Trigonal Ba4AlIn3Sn4H4 from first principles

Ba4AlIn3Sn4H4 was modelled from SrInGeH (P3m1; itself a constructed crystal) by replacing Ge by Sn, then replacing Sr by Ba, then replacing 25% of the In by Al in an ordered pattern.

How was it computed?
We optimised the atoms and lattice with plane-wave HSE06 in VASP, keeping the symmetry. We then ran TASK (GPAW) on the result. For comparison we relaxed it with r2SCAN (VASP) and the machine-learned potential MACE-MPA-0.

Computing times, on virtual CPUs of a shared Intel Xeon server
Method | k-points | One run
HSE06 (VASP) | 3×2×2 | not given
r2SCAN (VASP) | 5×3×3 | not given
TASK (GPAW) | 5×3×3 | 7.5 min on 2 CPUs
MACE-MPA-0 | n/a | under 1 s on 1 CPU
One run is the wall time to compute the 16-atom cell from scratch, at fixed geometry with those k-points, plus any analysis of its bands, orbitals and charges, which differs between methods. Semilocal runs correct the energies, forces and stresses of HSE06 (VASP) for a coarse k-mesh, and a single run's time leaves them out.

TASK is a meta-GGA for band gaps, whose exchange depends strongly on the kinetic energy density, with LDA correlation. The HSE06 k-mesh is coarse, which can put its gap about 0.05 eV off.

Where are the atoms?
The crystal is trigonal, P3m1 (No. 156), with a = 9.440 Å, c = 5.414 Å. Its sites are H 1a (0, 0, 0.877), 3d (0.0020, 0.5010, 0.900); Sn 3d (0.1602, 0.3203, 0.421), 1c (2/3, 1/3, 0.413); Ba 3d (0.3327, 0.1664, 0.975), 1b (1/3, 2/3, 0.995); Al 1a (0, 0, 0.560); In 3d (0.0022, 0.5011, 0.542). Ba has 3 H at 2.76 to 2.77 Å.

What does the calculation predict?
Property | Method and value
Band gap (eV) | HSE06 gives 0.90, r2SCAN gives 0.73, TASK gives 1.10
Formation energy (eV/atom) | HSE06 gives −0.548, r2SCAN gives −0.598, MACE-MPA-0 gives −0.482
Volume per atom (Å³) | HSE06 gives 26.11, r2SCAN gives 26.23, MACE-MPA-0 gives 26.04
Bulk modulus (GPa) | MACE-MPA-0 gives 35
Harmonic-mean electron mass (m_e) | r2SCAN gives 0.291
Harmonic-mean hole mass (m_e) | r2SCAN gives 0.09

Local-orbital vdW-DF-C09 in the program SIESTA disagrees on the band gap, giving 0.42 eV.

What is known of its stability?
At 0 K, MACE-MPA-0 finds no imaginary vibration in a supercell of 32 atoms.